Relaxed surfaces of Ti12Li8ClB32 (R-3m)

Miller indices refer to the conventional cell with roughly a = 6.1 Å, c = 49.6 Å. A slab's termination, or an adsorbate's site, needn't be the most stable one. Unless it was free, the lattice is the bulk crystal's, which may come from another functional.

A (0001) slab (32 B, 1 Cl, 8 Li and 12 Ti atoms), relaxed in r2SCAN with the first 24 atoms held:
53
Lattice="6.0561 0 0 -3.0281 5.2447 0 0 0 29.2327" pbc="T T F"
Ti 3.028 1.748 12.391
Ti 0 1.751 12.391
Ti -1.512 4.369 12.391
Ti 1.512 4.369 12.391
B 0 0 13.995
B 3.028 0 13.994
B 1.514 0.874 13.995
B 4.543 0.874 13.995
B -1.514 2.622 13.994
B 1.514 2.622 13.994
B 0 3.497 13.995
B 3.028 3.497 13.995
Ti 0 1.748 15.603
Ti 3.028 1.748 15.603
Ti -1.514 4.371 15.603
Ti 1.514 4.371 15.603
B 0 0 17.21
B 1.514 0.874 17.212
B 4.542 0.874 17.212
B -1.514 2.623 17.211
B 1.514 2.623 17.211
B 0 3.497 17.21
B 3.028 3.496 17.212
B 0 5.244 17.211
Cl 0 0 7.52
Li 0 1.631 9.241
Li -1.615 4.429 9.241
Li 1.615 4.429 9.241
Li 3.028 1.748 9.343
B 1.515 0.874 10.812
B 4.542 0.874 10.812
B -1.512 2.624 10.775
B 1.512 2.624 10.775
B 0 3.497 10.756
B 3.028 3.496 10.812
B 0 5.242 10.775
B 0 0 10.861
Ti 0 1.748 18.825
Ti 3.028 1.748 18.825
Ti -1.514 4.371 18.825
Ti 1.514 4.371 18.825
B 0 0 20.407
B 3.028 0 20.407
B 1.514 0.874 20.407
B 4.542 0.874 20.407
B -1.514 2.622 20.407
B 1.514 2.622 20.407
B 0 3.497 20.406
B 3.028 3.496 20.407
Li 0 1.748 21.821
Li 3.028 1.748 21.822
Li -1.514 4.371 21.821
Li 1.514 4.371 21.821

A (0001) slab (64 B, 2 Cl, 16 Li and 24 Ti atoms), relaxed in r2SCAN:
106
Lattice="6.0561 0 0 0 10.4895 0 0 0 31.2056" pbc="T T F"
Cl 0 0.014 7.492
Li 0 1.622 9.273
Li 1.412 9.681 9.268
Li 4.644 9.681 9.268
Li 3.028 1.723 9.385
Li 1.512 4.364 9.405
Li 4.544 4.364 9.405
Li 0 7.015 9.396
Li 3.028 7.005 9.4
B 3.028 -0.001 10.788
B 1.513 0.869 10.822
B 4.543 0.869 10.822
B 1.51 2.61 10.788
B 4.546 2.61 10.788
B 0 3.485 10.783
B 3.028 3.487 10.787
B 0 5.243 10.789
B 3.028 5.245 10.788
B 1.513 6.124 10.788
B 4.543 6.124 10.788
B 1.513 7.881 10.785
B 4.544 7.881 10.785
B 0 8.75 10.82
B 3.028 8.752 10.774
B 0 0 10.869
Ti 3.028 1.748 12.396
Ti 0 1.75 12.399
Ti 1.514 4.371 12.378
Ti 4.542 4.371 12.378
Ti 0 6.992 12.383
Ti 3.028 6.993 12.379
Ti 1.517 9.614 12.399
Ti 4.54 9.614 12.399
B 3.028 -0.001 13.996
B 1.514 0.874 13.997
B 4.542 0.874 13.997
B 1.514 2.624 13.993
B 4.542 2.624 13.993
B 0 3.498 13.992
B 3.028 3.498 13.991
B 0 5.246 13.99
B 3.028 5.247 13.989
B 1.514 6.119 13.991
B 4.542 6.119 13.991
B 1.514 7.866 13.994
B 4.542 7.866 13.994
B 0 8.74 13.996
B 3.028 8.74 13.995
B 0 10.488 14
Ti 0 1.748 15.603
Ti 3.028 1.748 15.603
Ti 1.514 4.374 15.598
Ti 4.542 4.374 15.598
Ti 0 6.993 15.603
Ti 3.028 6.993 15.603
Ti 1.514 9.612 15.608
Ti 4.542 9.612 15.608
B 1.514 0.873 17.213
B 4.542 0.873 17.213
B 1.514 2.623 17.209
B 4.542 2.623 17.209
B 0 3.498 17.205
B 3.028 3.497 17.209
B 0 5.246 17.209
B 3.028 5.246 17.21
B 1.514 6.12 17.212
B 4.542 6.12 17.212
B 1.514 7.867 17.215
B 4.542 7.867 17.215
B 0 8.74 17.215
B 3.028 8.739 17.216
B 0 10.488 17.214
B 3.028 10.488 17.214
Ti 0 1.746 18.807
Ti 3.028 1.748 18.809
Ti 1.517 4.372 18.807
Ti 4.54 4.372 18.807
Ti 0 6.994 18.822
Ti 3.028 6.993 18.827
Ti 1.514 9.615 18.827
Ti 4.542 9.615 18.827
B 0 3.496 20.337
B 0 0.011 20.422
B 3.028 0.009 20.418
B 1.51 0.886 20.418
B 4.546 0.886 20.418
B 1.513 2.628 20.383
B 4.543 2.628 20.383
B 3.028 3.497 20.417
B 0 5.236 20.386
B 3.028 5.234 20.432
B 1.513 6.105 20.421
B 4.544 6.105 20.421
B 1.513 7.862 20.418
B 4.543 7.862 20.418
B 0 8.743 20.416
B 3.028 8.741 20.418
Li 3.028 1.774 21.82
Li 0 6.971 21.809
Li 3.028 6.981 21.806
Li 1.512 9.622 21.801
Li 4.544 9.622 21.801
Li 0 1.875 21.932
Li 1.412 4.305 21.938
Li 4.644 4.305 21.938
Cl 0 3.482 23.714

A (01-18) slab (96 B, 3 Cl, 24 Li and 36 Ti atoms), relaxed in r2SCAN with the first 53 atoms held:
159
Lattice="6.0561 0 0 0 21.6343 0 0 0 25.5841" pbc="T T F"
B 0 5.545 11.368
B 3.028 5.524 11.351
B 1.514 9.67 11.428
B 4.543 9.67 11.428
B 0 13.819 11.506
B 3.028 13.82 11.507
B 1.515 17.96 11.579
B 4.541 17.96 11.579
Ti 1.516 7.316 11.726
Ti 4.54 7.316 11.726
Cl 3.028 0.645 11.801
Li 3.028 3.24 11.791
Li 0 3.338 11.791
Ti 0 11.463 11.801
Ti 3.028 11.463 11.801
Li 0 19.587 11.81
Li 3.028 19.685 11.811
Ti 1.516 15.609 11.875
Ti 4.54 15.609 11.875
B 1.515 4.965 12.022
B 4.541 4.965 12.022
B 0 9.106 12.095
B 3.028 9.105 12.094
B 1.514 13.255 12.173
B 4.543 13.255 12.173
B 0 17.38 12.234
B 3.028 17.401 12.25
B 1.515 3.848 13.37
B 4.541 3.848 13.37
B 0 7.976 13.428
B 3.028 7.976 13.429
B 1.514 12.125 13.508
B 4.542 12.125 13.508
B 0 16.226 13.546
B 3.028 16.267 13.578
Li 1.569 1.606 13.719
Li 4.487 1.606 13.719
Ti 0 5.621 13.726
Ti 3.028 5.623 13.724
Ti 1.514 9.767 13.801
Ti 4.542 9.767 13.801
Ti 0 13.911 13.879
Ti 3.028 13.913 13.877
Li 1.459 17.928 13.884
Li 4.597 17.928 13.884
B 0 3.268 14.025
B 3.028 3.308 14.057
B 1.514 7.409 14.095
B 4.542 7.409 14.095
B 0 11.559 14.174
B 3.028 11.559 14.174
B 1.513 15.686 14.233
B 4.543 15.686 14.233
Li 3.028 1.054 7.146
B 0 9.088 7.503
B 3.028 9.091 7.505
B 1.514 13.144 7.519
B 4.542 13.144 7.519
Li 0 1.288 7.591
B 0 17.256 7.599
B 3.028 17.25 7.592
Li 0 6.769 7.742
Li 3.028 6.827 7.736
Ti 1.513 10.697 7.745
Ti 4.543 10.697 7.745
B 1.507 21.234 7.71
B 4.549 21.234 7.71
Ti 0 14.797 7.831
Ti 3.028 14.798 7.834
Ti 1.507 18.904 7.896
Ti 4.549 18.904 7.896
B 1.512 8.446 8.017
B 4.544 8.446 8.017
B 0 12.522 7.995
B 3.028 12.521 7.995
B 3.028 20.71 8.025
B 1.516 16.63 8.063
B 4.54 16.63 8.063
B 0 20.742 8.099
Cl 0 3.539 8.255
B 1.512 7.233 9.333
B 4.544 7.233 9.333
B 0 11.374 9.409
B 3.028 11.373 9.408
B 1.514 15.484 9.471
B 4.542 15.484 9.471
B 3.028 19.538 9.487
B 0 19.575 9.536
Li 1.432 4.962 9.697
Li 4.624 4.962 9.697
Ti 0 9.017 9.764
Ti 3.028 9.012 9.761
Ti 1.514 13.15 9.839
Ti 4.542 13.15 9.839
Ti 0 17.247 9.903
Ti 3.028 17.24 9.906
Li 1.594 21.302 9.909
Li 4.462 21.302 9.909
B 3.028 6.645 9.995
B 0 6.687 10.027
B 1.514 10.807 10.084
B 4.542 10.807 10.084
B 0 14.933 10.154
B 3.028 14.933 10.155
B 1.517 19.052 10.215
B 4.54 19.052 10.215
Cl 0 20.032 14.233
B 0 2.186 15.402
B 3.028 2.184 15.404
B 1.514 6.3 15.447
B 4.542 6.3 15.447
B 0 10.422 15.518
B 3.028 10.423 15.518
B 1.513 14.555 15.593
B 4.543 14.555 15.593
Ti 1.513 3.992 15.702
Ti 4.543 3.992 15.702
Ti 0 8.082 15.761
Ti 3.028 8.082 15.762
Ti 1.514 12.212 15.843
Ti 4.542 12.212 15.843
Li 0 16.175 15.815
Li 3.028 16.176 15.821
Li 0 21.586 15.871
Li 3.028 21.589 15.9
B 1.514 1.69 16.111
B 4.542 1.69 16.111
B 0 5.756 16.131
B 3.028 5.758 16.133
B 1.514 9.857 16.192
B 4.542 9.857 16.192
B 0 13.984 16.274
B 3.028 13.985 16.274
B 0 4.62 17.542
B 3.028 4.618 17.535
B 1.514 0.559 17.609
B 4.542 0.559 17.609
B 1.514 8.711 17.606
B 4.542 8.711 17.606
B 0 12.773 17.588
B 3.028 12.773 17.588
Ti 0 2.35 17.722
Ti 3.028 2.35 17.726
Ti 1.513 6.439 17.771
Ti 4.543 6.439 17.771
Ti 0 10.527 17.857
Ti 3.028 10.526 17.858
Li 1.514 14.397 17.869
Li 4.542 14.397 17.869
B 1.514 4.002 18.01
B 4.542 4.002 18.01
B 0 0.063 18.068
B 3.028 0.064 18.068
B 0 8.089 18.082
B 3.028 8.091 18.083
B 1.514 12.13 18.101
B 4.542 12.13 18.101
Li 1.514 20.499 18.979
Li 4.542 20.499 18.979

A (10-17) slab (96 B, 3 Cl, 24 Li and 36 Ti atoms), relaxed in r2SCAN with the first 53 atoms held:
159
Lattice="6.0561 0 0 -3.0281 20.5474 0 0 0 26.5439" pbc="T T F"
B 3.028 17.439 11.58
B 0 17.459 11.563
Li -1.459 15.727 11.721
Li 1.459 15.727 11.721
B 1.514 1.034 11.773
B 4.543 1.034 11.773
B 0 5.18 11.964
B 3.028 5.179 11.964
Ti 0 19.772 12.026
Ti 3.028 19.771 12.024
Ti 1.514 3.367 12.22
Ti 4.542 3.367 12.22
B 1.515 9.317 12.162
B 4.541 9.317 12.162
Cl 0 13.641 12.22
B -1.515 17.965 12.278
B 1.515 17.965 12.278
Ti 0 7.509 12.413
Ti 3.028 7.511 12.415
B 0 1.555 12.475
B 3.028 1.554 12.476
B 1.514 5.7 12.666
B 4.542 5.7 12.666
Li -1.459 11.554 12.718
Li 1.459 11.554 12.718
B 0 9.823 12.876
B 3.028 9.843 12.859
B -1.515 19.022 13.671
B 1.515 19.022 13.671
Li 0 17.369 13.808
B 0 2.596 13.879
B 3.028 2.596 13.879
Li 3.028 17.346 13.904
Ti 1.516 0.788 14.134
Ti 4.54 0.788 14.134
B 1.514 6.742 14.07
B 4.542 6.742 14.07
Ti 0 4.929 14.326
Ti 3.028 4.929 14.326
B 0 10.837 14.298
B 3.028 10.878 14.266
B 0 19.528 14.386
B 3.028 19.568 14.354
Ti 1.516 9.07 14.519
Ti 4.54 9.07 14.519
B 1.514 3.116 14.582
B 4.542 3.116 14.582
Li 0 13.059 14.748
B 0 7.262 14.773
B 3.028 7.262 14.773
Li 3.028 13.037 14.844
B -1.513 11.383 14.981
B 1.513 11.383 14.981
Li -1.6 12.704 7.415
Li 1.6 12.704 7.415
B 0 14.326 7.588
B 3.028 14.467 7.555
B -1.511 18.399 7.642
B 1.511 18.399 7.642
B 0 1.963 7.837
B 3.028 1.964 7.837
Ti 0 16.714 7.845
Ti 3.028 16.751 7.847
B -1.513 14.875 7.915
B 1.513 14.875 7.915
Ti 1.516 0.291 8.044
Ti 4.54 0.291 8.044
B 1.515 6.017 8.084
B 4.541 6.017 8.084
Cl 3.028 10.835 8.105
B 0 18.993 8.147
B 3.028 18.995 8.148
Ti 0 4.397 8.218
Ti 3.028 4.395 8.221
B 1.514 2.555 8.352
B 4.543 2.555 8.352
Li 1.561 8.336 8.442
Li 4.495 8.336 8.442
B 0 6.632 8.63
B 3.028 6.615 8.651
B -1.513 15.967 9.424
B 1.513 15.967 9.424
B 0 20.048 9.631
B 3.028 20.049 9.632
Li 3.028 14.244 9.67
B 1.514 3.61 9.837
B 4.542 3.61 9.837
Li 0 14.24 9.804
B 3.028 7.719 10.05
B 0 7.753 10.017
Ti -1.516 18.258 9.951
Ti 1.516 18.258 9.951
Ti 0 1.806 10.15
B 0 16.469 10.129
Ti 3.028 1.806 10.15
B 3.028 16.413 10.167
Ti 1.514 5.94 10.342
Ti 4.543 5.94 10.342
B 1.514 0.007 10.352
B 4.542 0.007 10.352
B 0 4.132 10.547
B 3.028 4.132 10.549
Li 3.028 9.942 10.502
Li 0 9.901 10.618
B 1.516 8.265 10.743
B 4.541 8.265 10.743
B 0 0.024 15.8
B 3.028 0.007 15.815
Li -1.57 18.852 15.931
Li 1.57 18.852 15.931
B 1.514 4.161 15.997
B 4.542 4.161 15.997
Cl 3.028 16.469 16.121
Ti 0 2.352 16.204
Ti 3.028 2.35 16.205
B 0 8.283 16.194
B 3.028 8.284 16.192
Ti 1.514 6.482 16.392
Ti 4.542 6.482 16.392
B -1.515 12.413 16.409
B 1.515 12.413 16.409
B 1.513 0.539 16.521
B 4.543 0.539 16.521
Ti 0 10.586 16.595
Ti 3.028 10.573 16.588
B 0 4.683 16.707
B 3.028 4.682 16.707
B 1.513 8.783 16.91
B 4.543 8.783 16.91
B 0 12.884 17.138
Li -1.602 14.674 17.055
Li 1.602 14.674 17.055
B 3.028 12.83 17.165
B 1.513 1.675 17.909
B 4.543 1.675 17.909
Li 0 0.042 18.082
Li 3.028 0.042 18.084
B 0 5.736 18.189
B 3.028 5.736 18.189
Ti 1.514 3.903 18.324
Ti 4.542 3.903 18.324
B 1.515 9.828 18.389
B 4.542 9.828 18.389
B 0 2.287 18.463
B 3.028 2.285 18.463
Ti 0 7.994 18.503
Ti 3.028 7.995 18.499
B 1.514 6.326 18.706
B 4.542 6.326 18.706
Ti -1.511 12.083 18.714
Ti 1.511 12.083 18.714
B 0 13.904 18.697
B 3.028 13.836 18.772
B 0 10.413 18.896
B 3.028 10.406 18.897
B -1.514 14.304 19.252
B 1.514 14.304 19.252
Li 0 15.284 20.373
Li 3.028 15.167 20.48

A (11-23) slab (128 B, 4 Cl, 32 Li and 48 Ti atoms), relaxed in r2SCAN with the first 82 atoms held:
212
Lattice="10.4895 0 0 -1.7482 16.7811 0 0 0 27.4447" pbc="T T F"
Ti 3.497 15.142 11.462
Ti 8.741 15.142 11.462
Li 6.151 8.702 11.763
B 0 16.723 11.752
B 1.748 16.724 11.752
B 5.244 16.725 11.752
B 6.993 16.723 11.752
Li 0.906 8.682 11.872
Ti -0.003 1.52 12.041
Ti 5.245 1.52 12.041
B -0.873 10.134 12.081
B 4.371 10.133 12.083
B 2.622 10.153 12.087
B 7.866 10.153 12.084
B 1.748 3.046 12.321
B 3.495 3.077 12.327
B 6.995 3.096 12.33
B 8.741 3.103 12.332
Ti 0.873 11.71 12.369
Ti 6.118 11.709 12.373
Li 0.063 4.538 12.595
Li 5.245 4.464 12.581
B -0.874 13.286 12.661
B 2.622 13.287 12.661
B 4.37 13.286 12.66
B 7.867 13.287 12.66
Cl 1.748 6.478 12.951
Ti 0.874 14.869 12.951
Ti 6.119 14.869 12.951
B -0.874 16.45 13.24
B 2.623 16.451 13.241
B 4.371 16.45 13.241
B 7.867 16.451 13.241
Li 3.433 8.419 13.307
Li 8.741 8.493 13.32
Ti 2.624 1.246 13.532
Ti 7.868 1.247 13.528
B 0.002 9.88 13.575
B 1.748 9.911 13.58
B 5.245 9.853 13.57
B 6.991 9.86 13.571
B 0.875 2.804 13.815
B 4.37 2.822 13.821
B 6.12 2.803 13.817
B 9.615 2.823 13.818
Ti 3.499 11.436 13.86
Ti 8.741 11.436 13.86
Li 2.591 4.274 14.03
Li 7.835 4.254 14.138
B 0.001 13.014 14.15
B 1.748 13.014 14.15
B 5.245 13.014 14.15
B 6.993 13.013 14.15
Ti 3.497 14.595 14.44
Ti 8.741 14.595 14.44
Li 0.906 8.155 14.742
B 0 16.178 14.73
B 1.748 16.177 14.73
B 5.245 16.176 14.73
B 6.992 16.177 14.73
Li 6.151 8.136 14.85
Ti 0 0.974 15.019
Ti 5.242 0.974 15.019
B -0.873 9.587 15.062
B 2.622 9.607 15.063
B 4.371 9.587 15.059
B 7.866 9.606 15.065
B 1.75 2.549 15.309
B 6.993 2.499 15.299
B 8.74 2.53 15.305
B 3.497 2.557 15.31
Ti 6.118 11.164 15.347
Ti 0.873 11.163 15.352
Li 0 3.917 15.559
Li 5.308 3.991 15.573
B -0.874 12.74 15.638
B 2.622 12.741 15.638
B 4.37 12.739 15.639
B 7.867 12.741 15.639
Cl 6.993 5.932 15.929
Ti 0.874 14.322 15.929
Ti 6.119 14.322 15.929
Li 3.498 9.844 7.115
Li 8.737 9.843 7.118
B 0.092 10.983 7.698
B 1.656 10.985 7.698
B 5.34 10.961 7.708
B 6.897 10.961 7.713
Ti 3.497 12.666 7.915
Ti 8.743 12.668 7.917
B 0.025 14.124 8.218
B 1.724 14.127 8.218
B 5.269 14.126 8.216
B 6.97 14.126 8.217
Ti 3.497 15.698 8.474
Ti 8.744 15.696 8.477
B 1.774 0.478 8.796
B 3.472 0.472 8.796
B 7.018 0.476 8.795
B 8.718 0.468 8.796
Li 6.142 9.194 8.925
Li 0.876 9.302 8.86
Ti 0.001 1.947 9.037
Ti 5.245 1.96 9.042
B -0.889 10.712 9.054
B 2.636 10.718 9.053
B 4.361 10.715 9.058
B 7.877 10.724 9.06
Li -0.018 4.851 9.314
B 7.084 3.52 9.425
B 1.841 3.628 9.447
B 8.643 3.575 9.435
Li 5.346 5.003 9.439
Ti 0.874 12.299 9.42
Ti 6.118 12.308 9.416
B 3.4 3.65 9.473
B -0.876 13.858 9.672
B 2.624 13.859 9.671
B 4.368 13.858 9.671
B 7.87 13.858 9.672
Ti 0.875 15.422 9.956
Ti 6.119 15.422 9.956
B 4.374 0.211 10.25
B 6.117 0.207 10.249
B 9.62 0.206 10.249
Cl 6.574 6.978 10.202
B 0.873 0.208 10.251
Li 8.674 9.001 10.301
Li 3.512 9.06 10.308
Ti 7.874 1.74 10.577
Ti 2.623 1.756 10.562
B 0.004 10.414 10.582
B 1.742 10.419 10.585
B 5.253 10.451 10.59
B 6.985 10.471 10.593
B 0.86 3.348 10.794
B 6.111 3.325 10.795
B 4.39 3.369 10.798
B 9.625 3.367 10.796
Ti 3.495 11.999 10.867
Ti 8.744 11.997 10.867
Li 7.803 4.862 11.046
Li 2.578 4.821 11.206
B -0.003 13.573 11.173
B 1.753 13.573 11.173
B 5.241 13.574 11.173
B 6.997 13.574 11.174
B -0.87 15.889 16.217
B 2.619 15.893 16.217
B 4.374 15.892 16.217
B 7.864 15.891 16.217
Li 8.69 7.83 16.271
Li 3.467 7.904 16.264
Ti 2.624 0.685 16.521
Ti 7.866 0.681 16.523
B 0.013 9.329 16.592
B 1.734 9.335 16.592
B 5.26 9.336 16.594
B 6.983 9.377 16.598
B 0.865 2.204 16.79
B 6.112 2.249 16.801
B 9.621 2.24 16.797
B 4.375 2.274 16.806
Ti 3.501 10.935 16.826
Ti 8.741 10.944 16.826
Li 7.847 3.71 17.027
Li 2.53 3.72 17.089
B 0.004 12.476 17.142
B 1.748 12.474 17.141
B 5.248 12.476 17.141
B 6.991 12.479 17.142
Cl 0.899 5.554 17.205
Ti 3.497 14.044 17.436
Ti 8.741 14.043 17.438
B 0.003 15.607 17.718
B 1.746 15.609 17.719
B 5.246 15.609 17.72
B 6.99 15.609 17.72
Li 6.175 7.699 17.855
B 2.718 9.092 17.937
B 4.277 9.056 17.93
B 7.959 9.105 17.941
B 9.512 9.09 17.925
Ti -0.001 0.376 17.975
Ti 5.244 0.383 17.97
Li 0.87 7.713 17.989
B 1.758 1.954 18.325
B 3.48 1.975 18.331
B 7.007 1.981 18.331
B 8.729 1.987 18.325
Li 0.043 3.503 18.45
Ti 0.875 10.731 18.35
Ti 6.12 10.732 18.351
Li 5.239 3.385 18.522
B -0.897 12.216 18.598
B 2.648 12.208 18.596
B 4.347 12.215 18.596
B 7.89 12.215 18.598
Ti 0.876 13.768 18.916
Ti 6.117 13.77 18.917
B -0.896 15.338 19.173
B 2.647 15.342 19.172
B 4.347 15.344 19.174
B 7.891 15.342 19.174
Ti 2.622 0.019 19.472
Ti 7.869 0.021 19.473
B 0.776 1.731 19.671
B 4.461 1.703 19.686
B 6.023 1.712 19.681
B 9.71 1.737 19.672
Li 2.617 2.85 20.263
Li 7.869 2.853 20.262

A (0 2 -2 13) slab (160 B, 5 Cl, 40 Li and 60 Ti atoms), relaxed in r2SCAN with the first 94 atoms held:
265
Lattice="6.0561 0 0 3.0281 40.0783 0 0 0 25.3189" pbc="T T F"
B 3.028 22.228 10.736
B 6.056 22.251 10.75
B 1.513 2.21 10.752
B 4.543 2.21 10.752
B 3.028 9.962 10.782
B 6.056 9.962 10.782
B 4.543 30.002 10.782
B 7.57 30.002 10.782
Ti 3.028 4.01 10.928
Ti 6.056 4.011 10.926
Ti 4.54 24.048 10.93
Ti 7.572 24.048 10.93
B 1.514 5.826 11.118
B 4.542 5.826 11.118
B 3.028 25.865 11.117
B 6.056 25.866 11.118
Li 1.459 0.014 11.323
Li 4.597 0.014 11.323
Li 3.028 19.999 11.401
Li 6.056 20.097 11.391
B 3.028 1.698 11.461
B 6.056 1.741 11.489
B 4.541 21.738 11.459
B 7.571 21.738 11.459
Cl 3.028 17.419 11.67
B 1.515 13.099 11.881
B 4.541 13.099 11.881
Li 6.056 14.74 11.948
Li 3.028 14.838 11.939
B 3.028 33.139 11.879
B 6.056 33.096 11.851
Li 4.597 34.823 12.017
Li 7.515 34.823 12.017
B 3.028 8.972 12.223
B 6.056 8.971 12.221
B 4.542 29.011 12.222
B 7.57 29.011 12.222
Ti 1.516 10.789 12.41
Ti 4.54 10.789 12.41
Ti 3.028 30.827 12.411
Ti 6.056 30.826 12.413
B 1.514 4.835 12.558
B 4.543 4.835 12.558
B 3.028 12.609 12.604
B 6.056 12.586 12.59
B 3.028 24.875 12.558
B 6.056 24.875 12.558
B 4.543 32.627 12.588
B 7.569 32.627 12.588
Ti 3.028 6.655 12.75
Ti 6.056 6.655 12.75
Ti 4.542 26.695 12.75
Ti 7.57 26.695 12.75
B 3.028 0.702 12.896
B 6.056 0.724 12.91
B 1.514 8.476 12.942
B 4.543 8.476 12.942
B 4.541 20.762 12.912
B 7.571 20.762 12.912
B 3.028 28.514 12.942
B 6.056 28.514 12.942
Ti 1.516 2.522 13.09
Ti 4.54 2.522 13.09
Ti 3.028 22.563 13.086
Ti 6.056 22.562 13.088
B 3.028 4.339 13.277
B 6.056 4.34 13.278
B 4.542 24.378 13.278
B 7.57 24.378 13.278
Li 1.569 18.566 13.483
Li 4.487 18.566 13.483
B 1.515 0.212 13.619
B 4.541 0.212 13.619
B 3.028 20.293 13.649
B 6.056 20.25 13.621
Li 3.028 38.649 13.551
Li 6.056 38.551 13.561
Cl 6.056 35.971 13.83
B 3.028 11.613 14.039
B 6.056 11.57 14.011
B 4.543 31.651 14.04
B 7.569 31.651 14.04
Li 3.028 33.292 14.108
Li 6.056 33.39 14.099
Li 1.459 13.297 14.177
Li 4.597 13.297 14.177
B 1.514 7.485 14.382
B 4.542 7.485 14.382
B 3.028 27.523 14.381
B 6.056 27.524 14.383
Ti 3.028 9.301 14.571
Ti 6.056 9.299 14.573
Ti 4.544 29.341 14.57
Ti 7.568 29.341 14.57
Li 3.028 17.308 6.943
Li 6.056 17.598 7.49
Li 4.474 37.726 7.571
Li 7.639 37.726 7.571
B 1.504 15.937 7.678
B 4.552 15.937 7.678
B 6.056 36.073 7.736
B 3.028 35.942 7.797
B 3.028 11.981 7.985
B 6.056 11.986 7.992
B 4.546 32.033 7.978
B 7.567 32.033 7.978
Cl 3.028 39.514 8.033
Ti 1.503 13.656 8.126
Ti 4.553 13.656 8.126
B 3.028 15.462 8.053
B 6.056 15.48 8.114
Ti 3.028 33.678 8.137
Ti 6.056 33.732 8.141
B 4.547 35.561 8.119
B 7.566 35.561 8.119
B 1.514 7.9 8.33
B 4.542 7.9 8.33
B 3.028 27.939 8.328
B 6.056 27.939 8.328
Ti 3.028 9.578 8.484
Ti 6.056 9.578 8.48
B 1.517 11.414 8.512
B 4.54 11.414 8.512
Ti 4.544 29.62 8.482
Ti 7.568 29.62 8.482
B 3.028 31.455 8.498
B 6.056 31.464 8.51
B 3.028 3.852 8.7
B 6.056 3.856 8.7
B 4.543 23.88 8.699
B 7.569 23.88 8.699
Ti 1.514 5.487 8.787
Ti 4.542 5.487 8.787
Cl 6.056 19.5 8.785
Ti 3.028 25.516 8.785
Ti 6.056 25.518 8.787
B 3.028 7.326 8.862
B 6.056 7.326 8.861
B 4.542 27.363 8.859
B 7.571 27.363 8.859
Li 6.056 1.536 9.122
Li 3.028 1.592 9.157
Li 4.616 21.531 9.155
Li 7.497 21.531 9.155
B 1.513 3.271 9.289
B 4.543 3.271 9.289
B 3.028 23.285 9.275
B 6.056 23.31 9.301
B 3.028 14.466 9.631
B 6.056 14.498 9.677
B 4.539 34.55 9.685
B 7.573 34.55 9.685
Li 1.585 16.295 9.874
Li 4.471 16.295 9.874
Li 3.028 36.323 9.946
Li 6.056 36.299 9.902
B 1.514 10.427 10.039
B 4.542 10.427 10.039
B 3.028 30.469 10.038
B 6.056 30.47 10.038
Ti 3.028 12.224 10.298
Ti 6.056 12.229 10.295
Ti 4.539 32.268 10.284
Ti 7.573 32.268 10.284
B 3.028 6.325 10.382
B 6.056 6.326 10.381
B 1.516 14.051 10.409
B 4.54 14.051 10.409
B 4.542 26.364 10.38
B 7.57 26.364 10.38
B 3.028 34.1 10.428
B 6.056 34.093 10.421
Ti 1.514 8.139 10.632
Ti 4.542 8.139 10.632
Ti 3.028 28.18 10.632
Ti 6.056 28.179 10.63
B 3.028 3.367 14.733
B 6.056 3.367 14.733
B 4.542 23.403 14.731
B 7.571 23.403 14.731
B 1.513 11.104 14.781
B 4.544 11.104 14.781
B 3.028 31.155 14.788
B 6.056 31.159 14.787
Ti 1.513 5.176 14.87
Ti 4.543 5.176 14.87
Ti 3.028 25.214 14.873
Ti 6.056 25.213 14.871
B 3.028 6.986 15.119
B 6.056 6.985 15.119
B 3.028 19.298 15.08
B 6.056 19.291 15.072
B 4.542 27.024 15.119
B 7.571 27.024 15.119
B 4.544 39.346 15.09
B 7.568 39.346 15.09
Ti 3.028 1.093 15.2
Ti 6.056 1.083 15.205
Ti 4.545 21.125 15.219
Ti 7.568 21.125 15.219
B 1.514 2.887 15.466
B 4.543 2.887 15.466
Li 6.056 17.068 15.55
B 3.028 22.924 15.467
B 6.056 22.924 15.466
Li 3.028 17.09 15.597
Li 4.614 37.134 15.677
Li 7.498 37.134 15.677
B 1.511 18.84 15.816
B 4.545 18.84 15.816
B 3.028 38.891 15.825
B 6.056 38.943 15.857
B 1.513 10.038 16.221
B 4.543 10.038 16.221
B 3.028 30.08 16.23
B 6.056 30.081 16.23
Li 4.542 31.73 16.331
Li 7.57 31.73 16.331
Li 3.028 11.719 16.359
Li 6.056 11.778 16.398
B 3.028 5.983 16.639
B 6.056 5.983 16.64
B 4.542 26.026 16.646
B 7.57 26.026 16.646
Ti 1.514 7.822 16.716
Ti 4.542 7.822 16.716
Ti 3.028 27.856 16.712
Ti 6.056 27.858 16.712
B 6.056 9.448 16.805
B 3.028 9.452 16.805
B 4.542 29.489 16.81
B 7.57 29.489 16.81
B 1.515 1.888 16.99
B 4.541 1.888 16.99
Ti 3.028 3.731 17.026
Ti 6.056 3.73 17.027
B 3.028 21.928 16.995
B 6.056 21.936 17.005
Ti 4.54 23.771 17.024
Ti 7.572 23.771 17.024
B 1.514 5.409 17.171
B 4.542 5.409 17.171
B 6.056 25.449 17.176
B 3.028 25.452 17.177
B 1.519 17.829 17.382
B 4.537 17.829 17.382
Ti 3.028 19.657 17.36
Ti 6.056 19.711 17.363
B 3.028 37.882 17.375
B 6.056 37.926 17.421
Ti 4.538 39.71 17.368
Ti 7.574 39.71 17.368
B 3.028 1.32 17.512
B 6.056 1.312 17.51
Cl 6.056 13.862 17.521
B 4.539 21.357 17.525
B 7.573 21.357 17.525
B 6.056 17.448 17.701
B 3.028 17.317 17.763
Li 1.445 15.662 17.929
Li 4.612 15.662 17.929
B 4.541 37.448 17.89
B 7.571 37.448 17.89
Li 3.028 36.346 18.909
Li 6.056 36.441 19.003
